Relaxed structures from a DFT study of one Sb atom on free-standing monolayer 1H-WS2 with one S vacancy in the upper face

They can include metastable forms and reference structures, such as a clean host or a free molecule. Learned potentials proposed many of the starting structures, and made any amorphous part.

A slab (S53SbW27, net moment 1 μB), relaxed in r2SCAN+rVV10:
81
Lattice="14.2655 8.2362 0 -14.2655 8.2362 0 0 0 17" pbc="T T F"
S 1.579 2.735 6.674
S 4.752 2.745 6.674
S -1.591 2.755 6.667
S -9.51 5.49 6.662
S -6.341 5.495 6.656
S -3.174 5.501 6.658
S -0.001 5.488 6.668
S 3.169 5.484 6.668
S 6.343 5.487 6.67
S 9.518 5.496 6.68
S -11.097 8.237 6.663
S -7.925 8.24 6.664
S -4.757 8.245 6.663
S -1.586 8.241 6.661
S 1.585 8.23 6.661
S 4.756 8.227 6.663
S 7.927 8.232 6.666
S 11.101 8.235 6.686
S 14.252 8.233 6.717
S -6.339 10.988 6.67
S -3.169 10.99 6.67
S -0.004 10.98 6.666
S 3.175 10.971 6.657
S 6.341 10.976 6.656
S 9.506 10.981 6.661
S -1.578 13.74 6.688
S 1.591 13.715 6.659
W -6.345 3.664 8.22
W -3.181 3.673 8.222
W -0.02 3.659 8.236
W 3.165 3.658 8.236
W 6.34 3.66 8.235
W -7.923 6.406 8.223
W -4.759 6.412 8.222
W -1.589 6.412 8.225
W 1.585 6.404 8.23
W 4.755 6.4 8.232
W 7.924 6.406 8.236
W 11.094 6.413 8.25
W -12.682 9.131 8.227
W -9.51 9.146 8.231
W 0.002 9.148 8.226
W 3.172 9.144 8.223
W 6.339 9.148 8.225
W -6.341 9.155 8.23
W -3.17 9.155 8.229
W 9.502 9.157 8.231
W -4.754 11.898 8.238
W -1.582 11.895 8.236
W 1.592 11.885 8.222
W 4.759 11.89 8.22
W 0.044 14.632 8.249
W 3.163 14.632 8.228
W -1.59 0.949 8.261
S 1.568 2.736 9.792
S -4.765 2.756 9.788
S -1.607 2.782 9.809
S -6.341 5.493 9.786
S -3.177 5.502 9.786
S -0.005 5.497 9.791
S 3.167 5.49 9.797
S 6.338 5.489 9.798
S 9.506 5.49 9.804
S -11.095 8.22 9.794
S -7.923 8.232 9.792
S -4.756 8.239 9.79
S -1.585 8.238 9.79
S 1.587 8.235 9.79
S 4.755 8.233 9.79
S 7.92 8.239 9.795
S 11.08 8.25 9.808
S -9.512 10.978 9.796
S -6.341 10.981 9.798
S -3.168 10.981 9.799
S 0.006 10.974 9.791
S 3.178 10.972 9.785
S 6.341 10.981 9.786
S -1.573 13.728 9.801
S 1.612 13.699 9.805
S 4.76 13.721 9.784
Sb 14.234 8.231 10.344

A slab (S53SbW27, net moment 1 μB), relaxed in r2SCAN+rVV10:
81
Lattice="14.2655 8.2362 0 -14.2655 8.2362 0 0 0 17" pbc="T T F"
S 0.009 0.028 6.718
S -4.753 2.769 6.671
S -1.577 2.752 6.685
S 1.584 2.771 6.679
S 4.757 2.769 6.659
S -9.517 5.516 6.675
S -6.34 5.509 6.667
S -3.167 5.504 6.671
S -0.001 5.506 6.676
S 3.167 5.518 6.662
S 6.335 5.516 6.655
S 9.507 5.511 6.66
S -4.752 8.25 6.663
S -11.093 8.257 6.678
S -7.922 8.254 6.662
S -1.584 8.252 6.667
S 1.581 8.261 6.667
S 4.749 8.265 6.663
S 7.916 8.261 6.659
S 11.086 8.259 6.659
S -6.34 10.999 6.655
S -3.173 10.996 6.66
S 0.002 11.005 6.672
S 3.164 11.012 6.672
S 6.335 11.009 6.667
S -1.589 13.741 6.659
S 1.575 13.764 6.684
W -6.344 3.681 8.232
W -3.169 3.679 8.238
W 0.015 3.681 8.245
W 3.179 3.69 8.226
W 6.343 3.685 8.219
W -11.089 6.443 8.244
W -7.922 6.427 8.231
W -4.754 6.423 8.231
W -1.586 6.425 8.235
W 1.585 6.431 8.231
W 4.754 6.433 8.223
W 7.917 6.428 8.22
W 11.094 6.428 8.226
W 12.661 9.137 8.238
W -9.499 9.178 8.226
W -6.337 9.171 8.223
W -3.171 9.168 8.227
W -0.003 9.172 8.232
W 3.166 9.178 8.232
W 6.335 9.176 8.227
W 9.501 9.169 8.226
W -4.76 11.913 8.221
W -1.594 11.914 8.227
W 1.582 11.922 8.239
W 4.752 11.92 8.235
W -0.041 14.667 8.237
W 1.605 0.948 8.266
S -4.76 2.763 9.794
S -1.579 2.751 9.796
S 1.608 2.791 9.811
S 4.767 2.774 9.787
S -9.505 5.513 9.799
S -6.34 5.51 9.795
S -3.17 5.51 9.8
S 0.003 5.518 9.8
S 3.175 5.519 9.791
S 6.338 5.513 9.785
S 9.502 5.509 9.782
S 11.071 8.242 9.8
S -11.063 8.267 9.811
S -7.917 8.26 9.79
S -4.755 8.256 9.791
S -1.588 8.258 9.796
S 1.583 8.261 9.795
S 4.752 8.26 9.791
S 7.916 8.253 9.788
S -6.341 11.002 9.785
S -3.179 10.998 9.788
S -0.006 11.002 9.795
S 3.167 11.006 9.8
S 6.338 11.002 9.795
S -1.611 13.738 9.8
S 1.574 13.764 9.796
Sb 0.024 0.037 10.345

A slab (S53SbW27, net moment 1 μB), relaxed in r2SCAN+rVV10:
81
Lattice="14.2655 8.2362 0 -14.2655 8.2362 0 0 0 17" pbc="T T F"
Sb -1.662 15.505 5.319
S -14.254 8.232 8.394
S -4.75 2.741 8.545
S -1.587 2.722 8.492
S 1.608 2.722 8.496
S -9.499 5.485 8.534
S -3.163 5.48 8.548
S 0.01 5.487 8.534
S 3.182 5.481 8.549
S -7.918 8.235 8.549
S 7.937 8.236 8.549
S -11.095 8.252 8.496
S 11.111 8.251 8.496
S -9.497 10.978 8.545
S -3.155 10.976 8.549
S 0.009 10.972 8.545
S 3.174 10.977 8.548
S -4.747 13.721 8.532
S -1.555 13.717 8.496
S 1.573 13.72 8.492
S -6.33 5.486 8.554
S 6.349 5.487 8.554
S -4.745 8.23 8.56
S -1.577 8.23 8.554
S 1.596 8.231 8.554
S 4.765 8.231 8.56
S -6.329 10.975 8.554
S 6.349 10.975 8.554
W -12.74 9.106 10.012
W 12.759 9.104 10.006
W 0.008 14.717 10.006
W -3.151 3.635 10.098
W 0.01 3.62 10.062
W 3.171 3.636 10.099
W -6.33 3.655 10.115
W -11.116 6.419 10.062
W -7.925 6.404 10.108
W -4.743 6.395 10.119
W -1.574 6.39 10.108
W 1.593 6.39 10.108
W 4.762 6.396 10.119
W 7.944 6.405 10.108
W -9.522 9.147 10.099
W -6.336 9.146 10.119
W -3.158 9.15 10.119
W 0.01 9.147 10.115
W 6.354 9.146 10.119
W 9.54 9.147 10.102
W 3.176 9.15 10.119
W -7.917 11.891 10.114
W -4.737 11.898 10.108
W -1.564 11.908 10.102
W 1.582 11.91 10.098
W 4.756 11.898 10.108
W -3.13 14.654 10.061
S -1.526 2.652 11.616
S 1.546 2.655 11.619
S -11.183 8.231 11.619
S 11.204 8.23 11.619
S -1.526 13.808 11.619
S 1.543 13.808 11.616
S -4.731 2.733 11.67
S 0.01 5.443 11.652
S -9.538 5.507 11.652
S -6.339 5.487 11.676
S -3.149 5.462 11.672
S 3.169 5.463 11.672
S 6.358 5.487 11.676
S -7.94 8.232 11.672
S -4.746 8.23 11.681
S -1.572 8.223 11.676
S 1.592 8.223 11.676
S 4.764 8.231 11.681
S 7.958 8.232 11.674
S -9.514 10.968 11.67
S -6.325 10.983 11.676
S -3.148 10.996 11.674
S 0.011 10.992 11.67
S 3.165 10.998 11.672
S 6.344 10.983 11.676
S -4.709 13.743 11.651

A slab (S53SbW27, net moment 1 μB), relaxed in r2SCAN+rVV10:
81
Lattice="14.2655 8.2362 0 -14.2655 8.2362 0 0 0 17" pbc="T T F"
Sb 14.235 8.221 5.669
S -1.617 2.728 8.142
S 1.585 2.725 8.145
S -11.112 8.246 8.144
S 14.247 8.227 8.105
S 11.09 8.254 8.149
S -1.572 13.715 8.15
S 1.555 13.708 8.141
S 4.745 2.74 8.198
S -6.352 5.486 8.203
S -3.186 5.484 8.198
S -0.013 5.485 8.185
S 3.161 5.48 8.198
S 6.329 5.484 8.204
S 9.505 5.488 8.189
S -7.938 8.234 8.198
S -4.768 8.232 8.21
S -1.598 8.231 8.203
S 1.575 8.229 8.203
S 4.744 8.228 8.21
S 7.915 8.233 8.199
S -6.351 10.976 8.204
S -3.178 10.975 8.199
S -0.012 10.969 8.196
S 3.156 10.971 8.198
S 6.329 10.973 8.203
S 9.493 10.978 8.195
S 4.745 13.719 8.185
W -1.549 0.909 9.671
W -0.02 3.618 9.714
W 3.145 3.638 9.75
W 11.121 6.422 9.719
W -12.743 9.112 9.662
W -9.542 9.141 9.75
W 9.515 9.146 9.749
W -1.587 11.905 9.749
W 3.125 14.646 9.714
W 0.016 14.679 9.671
W -3.173 3.641 9.75
W 6.327 3.653 9.765
W -7.945 6.404 9.758
W -4.767 6.397 9.768
W -1.597 6.392 9.758
W 1.573 6.39 9.758
W 4.742 6.393 9.769
W 7.923 6.403 9.759
W -6.357 9.147 9.769
W -3.179 9.15 9.769
W -0.011 9.145 9.764
W 3.156 9.146 9.768
W 6.334 9.145 9.769
W -4.759 11.897 9.759
W 1.567 11.905 9.75
W 4.737 11.894 9.758
W 7.914 11.891 9.764
S -1.556 2.675 11.287
S 1.522 2.659 11.274
S 4.726 2.729 11.318
S -0.012 5.444 11.301
S -6.36 5.486 11.327
S -3.173 5.468 11.323
S 3.147 5.463 11.323
S 6.337 5.485 11.327
S 9.538 5.507 11.302
S -11.2 8.224 11.275
S -7.96 8.231 11.323
S -4.768 8.231 11.331
S -1.594 8.223 11.327
S 1.571 8.221 11.327
S 4.744 8.228 11.331
S 7.936 8.231 11.324
S 11.172 8.237 11.275
S -6.347 10.982 11.327
S -3.169 10.995 11.324
S -0.011 10.99 11.319
S 3.149 10.991 11.322
S 6.324 10.98 11.326
S 9.511 10.968 11.319
S 4.709 13.739 11.3
S -1.545 13.795 11.274
S 1.539 13.789 11.287

A slab (S53SbW27, net moment 1 μB), relaxed in r2SCAN+rVV10:
81
Lattice="14.2655 8.2362 0 -14.2655 8.2362 0 0 0 17" pbc="T T F"
Sb 0.006 1.913 5.32
S -0.001 16.468 8.393
S -4.759 2.747 8.544
S -1.601 2.729 8.494
S 1.598 2.729 8.494
S 4.757 2.747 8.544
S -3.174 5.484 8.548
S -0.001 5.491 8.531
S 3.172 5.484 8.548
S 9.508 5.488 8.533
S -7.93 8.239 8.547
S 7.927 8.239 8.547
S -11.106 8.254 8.49
S 11.104 8.254 8.491
S -3.166 10.98 8.547
S -0.001 10.976 8.544
S 3.164 10.98 8.547
S -1.564 13.723 8.494
S 1.561 13.723 8.494
S 4.755 13.724 8.533
S -6.341 5.49 8.553
S 6.339 5.49 8.553
S -4.757 8.234 8.559
S -1.588 8.234 8.553
S 1.585 8.234 8.553
S 4.754 8.234 8.559
S -6.341 10.979 8.553
S 6.338 10.979 8.553
W -1.515 0.875 10.004
W 1.513 0.875 10.004
W -0.001 14.72 10.011
W -3.163 3.64 10.101
W -0.001 3.624 10.06
W 3.16 3.64 10.101
W 6.338 3.658 10.114
W -7.936 6.408 10.107
W -4.755 6.4 10.118
W -1.585 6.394 10.107
W 1.583 6.394 10.107
W 4.752 6.4 10.118
W 7.934 6.408 10.107
W -9.534 9.151 10.096
W -6.347 9.15 10.117
W -3.169 9.154 10.118
W -0.001 9.15 10.113
W 3.166 9.154 10.118
W 6.345 9.15 10.117
W 9.531 9.151 10.096
W -4.748 11.901 10.107
W -1.574 11.912 10.098
W 1.572 11.912 10.098
W 4.746 11.901 10.107
W 7.925 11.894 10.114
W -3.14 14.658 10.06
W 3.138 14.658 10.06
S -1.536 2.658 11.618
S 1.534 2.658 11.618
S -11.197 8.235 11.615
S 11.195 8.235 11.615
S -1.537 13.81 11.618
S 1.535 13.81 11.618
S -0.001 5.446 11.65
S -6.35 5.49 11.675
S -3.16 5.468 11.672
S 3.158 5.468 11.672
S 6.348 5.49 11.675
S 9.546 5.51 11.651
S -7.952 8.236 11.67
S -4.757 8.235 11.68
S -1.583 8.227 11.675
S 1.581 8.227 11.675
S 4.755 8.235 11.68
S 7.95 8.236 11.67
S -9.525 10.971 11.669
S -6.336 10.986 11.675
S -3.158 11 11.671
S -0.001 10.996 11.669
S 3.155 11 11.671
S 6.334 10.986 11.675
S 9.523 10.971 11.669
S 4.717 13.747 11.651

A slab (S53SbW27, net moment 1 μB), relaxed in r2SCAN+rVV10:
81
Lattice="14.2655 8.2362 0 -14.2655 8.2362 0 0 0 17" pbc="T T F"
S 0.037 0.046 5.522
Sb -0.035 16.429 7.747
S 4.758 2.749 8.338
S -4.768 2.755 8.336
S -1.618 2.78 8.261
S 1.6 2.751 8.279
S -6.342 5.494 8.347
S -3.181 5.503 8.341
S -0.002 5.506 8.325
S 3.175 5.493 8.341
S 6.339 5.491 8.345
S 9.503 5.486 8.316
S -7.928 8.242 8.34
S -1.589 8.237 8.349
S 1.588 8.234 8.349
S 7.922 8.242 8.337
S -11.099 8.257 8.281
S 11.08 8.27 8.265
S -6.344 10.98 8.345
S -3.173 10.969 8.337
S 0.001 10.959 8.334
S 3.176 10.964 8.34
S 6.341 10.979 8.347
S -1.578 13.675 8.254
S 1.595 13.667 8.252
S 4.764 13.72 8.321
S -4.761 8.238 8.355
S 4.759 8.232 8.355
W 0.024 14.645 9.747
W -1.533 0.939 9.761
W 1.508 0.897 9.783
W -0.007 3.635 9.843
W 3.135 14.649 9.836
W -3.133 14.659 9.826
W -6.343 3.663 9.909
W -3.17 3.66 9.889
W 3.16 3.651 9.891
W 6.339 3.661 9.907
W -7.936 6.411 9.9
W -4.76 6.407 9.915
W -1.588 6.402 9.903
W 1.586 6.398 9.903
W 4.756 6.4 9.914
W 7.936 6.411 9.896
W 0 9.146 9.91
W 3.171 9.148 9.916
W -9.531 9.15 9.889
W -6.35 9.154 9.913
W -3.172 9.153 9.914
W 6.347 9.151 9.913
W 9.524 9.156 9.886
W -4.749 11.902 9.896
W -1.578 11.897 9.885
W 1.583 11.892 9.887
W 4.75 11.897 9.9
S -1.545 2.68 11.4
S 1.532 2.663 11.403
S -0.001 5.45 11.442
S 9.561 5.52 11.428
S -11.21 8.234 11.396
S 11.206 8.237 11.382
S -1.537 13.807 11.38
S 1.546 13.792 11.391
S 4.711 13.751 11.436
S -4.743 2.737 11.46
S 4.737 2.735 11.459
S -6.355 5.495 11.472
S -3.165 5.479 11.469
S 3.16 5.47 11.468
S 6.354 5.492 11.469
S -7.956 8.238 11.466
S -4.762 8.24 11.478
S -1.585 8.23 11.474
S 1.584 8.225 11.474
S 4.76 8.232 11.478
S 7.955 8.236 11.463
S -6.335 10.992 11.469
S -3.161 11.002 11.464
S -0.001 10.993 11.46
S 3.163 10.994 11.467
S 6.336 10.987 11.472
